Relaxed surfaces of Hf3Se2 (I4/mmm)

Miller indices refer to the conventional cell with roughly a = 3.6 Å, c = 17.0 Å. A slab's termination, or an adsorbate's site, needn't be the most stable one. Unless it was free, the lattice is the bulk crystal's, which may come from another functional.

A (001) slab (6 Hf and 4 Se atoms), relaxed in r2SCAN+rVV10:
10
Lattice="3.5421 0 0 0 3.5421 0 0 0 29.1015" pbc="T T F"
Se 0 0 7.48
Hf 1.771 1.771 8.553
Hf 0 0 10.336
Hf 1.771 1.771 12.143
Se 0 0 13.188
Se 1.771 1.771 15.914
Hf 0 0 16.958
Hf 1.771 1.771 18.765
Hf 0 0 20.549
Se 1.771 1.771 21.622
